Relaxed surfaces of Bi3SbTe6 (R3m)

Miller indices refer to the conventional cell with roughly a = 4.4 Å, c = 62.5 Å. A slab's termination, or an adsorbate's site, needn't be the most stable one. Unless it was free, the lattice is the bulk crystal's, which may come from another functional.

A (0001) slab (3 Bi, 1 Sb and 6 Te atoms), relaxed in r2SCAN+rVV10 with the first 4 atoms held:
10
Lattice="4.3655 0 0 -2.1827 3.7806 0 0 0 32.3701" pbc="T T F"
Bi 0 0 13.063
Te 0 2.52 14.79
Te 2.183 1.26 17.756
Sb 0 0 19.408
Te 0 0 7.236
Bi 0 2.52 8.955
Te 2.183 1.26 11.013
Te 0 2.52 21.347
Bi 2.183 1.26 23.408
Te 0 0 25.133

A (11-20) slab (15 Bi, 5 Sb and 30 Te atoms), relaxed in r2SCAN+rVV10 with the first 10 atoms held:
50
Lattice="7.5613 0 0 2.5204 20.9065 0 0 0 23.191" pbc="T T F"
Bi 7.561 0.115 11.595
Te 2.52 1.848 11.595
Te 5.041 4.844 11.595
Bi 7.561 6.57 11.595
Te 2.52 8.626 11.595
Bi 5.041 10.677 11.595
Te 7.561 12.405 11.595
Te 2.52 15.37 11.595
Sb 5.041 17.022 11.595
Te 7.561 18.967 11.595
Te 2.568 1.734 7.161
Te 4.998 4.924 7.21
Te 2.53 8.629 7.238
Te 7.604 12.298 7.179
Te 7.594 18.969 7.3
Bi 0.12 0.12 7.393
Bi 7.399 6.523 7.392
Bi 5.189 10.691 7.399
Te 2.458 15.379 7.378
Sb 4.78 16.879 7.481
Bi 3.858 0.127 9.251
Bi 3.687 6.624 9.266
Te 6.315 8.617 9.27
Bi 1.35 10.631 9.255
Sb 8.69 17.142 9.316
Te 3.786 18.98 9.294
Te 6.375 1.846 9.399
Te 1.215 4.858 9.417
Te 3.845 12.383 9.424
Te 6.261 15.385 9.462
Te 6.261 15.385 13.729
Te 6.375 1.846 13.792
Te 1.215 4.858 13.774
Te 3.845 12.383 13.767
Bi 3.858 0.127 13.94
Bi 3.687 6.624 13.925
Te 6.315 8.617 13.921
Bi 1.35 10.631 13.936
Sb 8.69 17.142 13.875
Te 3.786 18.98 13.897
Sb 4.78 16.879 15.71
Bi 0.12 0.12 15.798
Bi 7.399 6.523 15.799
Bi 5.189 10.691 15.792
Te 2.458 15.379 15.813
Te 7.594 18.969 15.891
Te 2.568 1.734 16.03
Te 4.998 4.924 15.981
Te 2.53 8.629 15.953
Te 7.604 12.298 16.012

A (0001) slab (3 Bi, 1 Sb and 6 Te atoms), relaxed in r2SCAN+rVV10 with the first 4 atoms held:
10
Lattice="4.3655 0 0 -2.1827 3.7806 0 0 0 32.401" pbc="T T F"
Bi 0 0 12.881
Te 0 2.52 14.614
Te 2.183 1.26 17.611
Bi 0 0 19.336
Te 0 0 7.237
Sb 0 2.52 8.882
Te 2.183 1.26 10.831
Te 0 2.52 21.385
Bi 2.183 1.26 23.442
Te 0 0 25.161

A (1 0 -1 10) slab (12 Bi, 4 Sb and 24 Te atoms), relaxed in r2SCAN+rVV10 with the first 20 atoms held:
40
Lattice="4.3655 0 0 0 24.411 0 0 0 24.6788" pbc="T T F"
Te 2.183 2.104 10.468
Te 0 14.247 10.505
Sb 0 4.169 10.694
Bi 2.183 16.375 10.694
Te 0 18.787 10.712
Bi 2.183 21.194 10.732
Te 2.183 6.485 10.77
Bi 0 8.895 10.789
Te 0 23.325 10.92
Te 2.183 11.03 10.973
Te 0 4.056 13.706
Te 2.183 16.199 13.743
Sb 2.183 6.121 13.932
Bi 0 18.327 13.932
Te 2.183 20.739 13.95
Te 0 8.437 14.008
Bi 2.183 10.847 14.026
Bi 0 23.146 13.97
Te 2.183 0.865 14.157
Te 0 12.982 14.211
Te 2.183 12.112 7.344
Te 0 0.026 7.413
Bi 0 14.078 7.544
Te 2.183 16.748 7.485
Sb 2.183 1.92 7.597
Te 0 4.469 7.585
Bi 2.183 6.656 7.819
Bi 0 18.941 7.766
Te 2.183 21.229 7.792
Te 0 8.945 7.858
Te 2.183 6.082 16.765
Sb 0 8.301 16.876
Te 0 18.295 16.869
Bi 2.183 20.575 16.898
Bi 2.183 1.011 17.121
Te 2.183 10.414 17.187
Bi 0 13.102 17.168
Te 0 22.772 17.18
Te 0 2.977 17.334
Te 2.183 15.067 17.389

A (10-17) slab (12 Bi, 4 Sb and 24 Te atoms), relaxed in r2SCAN+rVV10 with the first 16 atoms held:
40
Lattice="4.3655 0 0 -2.1827 22.6915 0 0 0 28.3848" pbc="T T F"
Te 2.183 13.066 11.637
Bi 0 15.448 12
Te 2.183 17.535 12.487
Te 0 20.786 12.483
Bi 0 0.174 12.974
Te 2.183 2.558 13.335
Bi 0 4.938 13.699
Te 2.183 7.02 14.188
Te 0 10.242 14.196
Sb 2.183 12.254 14.715
Te 0 14.535 15.12
Bi 2.183 16.918 15.483
Te 0 19.005 15.97
Te 2.183 22.256 15.966
Bi 2.183 1.644 16.457
Te 0 4.028 16.818
Te 0.001 7.092 7.393
Sb 2.183 8.903 7.896
Te 0.001 11.474 8.156
Bi 2.184 13.656 8.749
Te 2.184 19.134 9.048
Te 0.001 15.9 9.087
Bi 0.002 21.053 9.527
Te 0 1.014 9.846
Bi 2.183 3.145 10.438
Te 0.001 5.416 10.804
Te 2.183 8.676 10.781
Sb 0.001 10.713 11.09
Bi 2.181 6.507 17.313
Te 2.182 11.783 17.513
Te 0 8.604 17.609
Sb -0.001 13.979 17.947
Te 2.183 16.021 18.558
Bi -0.002 18.695 18.915
Te 2.181 1.243 19.386
Te 2.181 20.607 19.42
Bi -0.001 3.483 19.707
Te 2.181 5.676 20.337
Bi -0.001 8.372 20.577
Te 2.182 10.271 21.075

A (11-20) slab (12 Bi, 4 Sb and 24 Te atoms), relaxed in RPBE with the first 20 atoms held:
40
Lattice="7.5613 0 0 2.5204 20.9065 0 0 0 21.0082" pbc="T T F"
Bi 3.781 0.128 9.413
Te 6.301 1.89 9.413
Te 1.26 4.799 9.413
Bi 3.781 6.554 9.413
Te 6.301 8.629 9.413
Bi 8.821 10.701 9.413
Te 3.781 12.458 9.413
Te 6.301 15.326 9.413
Sb 8.821 17.002 9.413
Te 3.781 18.958 9.413
Bi 7.561 0.128 11.595
Te 2.52 1.89 11.595
Te 5.041 4.799 11.595
Bi 7.561 6.554 11.595
Te 2.52 8.629 11.595
Bi 5.041 10.701 11.595
Te 7.561 12.458 11.595
Te 2.52 15.326 11.595
Sb 5.041 17.002 11.595
Te 7.561 18.958 11.595
Te 2.616 1.623 7.119
Te 4.956 5.044 7.136
Te 7.643 12.206 7.132
Te 2.472 15.474 7.298
Bi 0.079 0.125 7.423
Bi 7.481 6.56 7.429
Te 2.52 8.628 7.411
Bi 5.114 10.684 7.434
Sb 4.941 16.962 7.485
Te 7.593 18.941 7.465
Sb 8.722 16.962 13.523
Te 3.813 18.941 13.543
Bi 3.86 0.125 13.585
Bi 3.701 6.56 13.579
Te 6.301 8.628 13.597
Bi 1.334 10.684 13.575
Te 6.253 15.474 13.71
Te 6.397 1.623 13.89
Te 1.175 5.044 13.873
Te 3.863 12.206 13.876

A (11-20) slab with H added as an adsorbate (12 Bi, 1 H, 4 Sb and 24 Te atoms, net moment 0.3 μB), relaxed in RPBE with the first 20 atoms held:
41
Lattice="7.5613 0 0 2.5204 20.9065 0 0 0 21.0082" pbc="T T F"
Te 2.616 1.623 5.869
Te 4.956 5.044 5.886
Te 7.643 12.206 5.882
Te 2.472 15.474 6.048
Bi 0.079 0.125 6.173
Bi 7.481 6.56 6.179
Te 2.52 8.628 6.161
Bi 5.114 10.684 6.184
Sb 4.941 16.962 6.235
Te 7.593 18.941 6.215
Bi 3.781 0.128 8.163
Te 6.301 1.89 8.163
Te 1.26 4.799 8.163
Bi 3.781 6.554 8.163
Te 6.301 8.629 8.163
Bi 8.821 10.701 8.163
Te 3.781 12.458 8.163
Te 6.301 15.326 8.163
Sb 8.821 17.002 8.163
Te 3.781 18.958 8.163
Bi 0.087 0.068 10.67
Te 7.545 18.932 10.689
Te 4.894 4.844 10.836
Te 2.541 8.605 10.829
Te 7.74 12.363 10.83
Sb 4.83 16.935 10.827
Te 2.654 1.744 10.868
Bi 7.445 6.499 10.937
Bi 5.167 10.751 10.946
Te 2.384 15.294 10.855
H 5.848 2.789 12.395
Sb 8.518 16.96 12.656
Bi 3.592 6.591 12.805
Te 6.296 8.611 12.819
Bi 1.473 10.627 12.804
Te 3.704 18.968 12.762
Bi 6.258 20.784 12.804
Te 6.101 15.459 12.903
Te 6.485 1.473 13.245
Te 1.087 5.046 13.171
Te 3.977 12.181 13.21
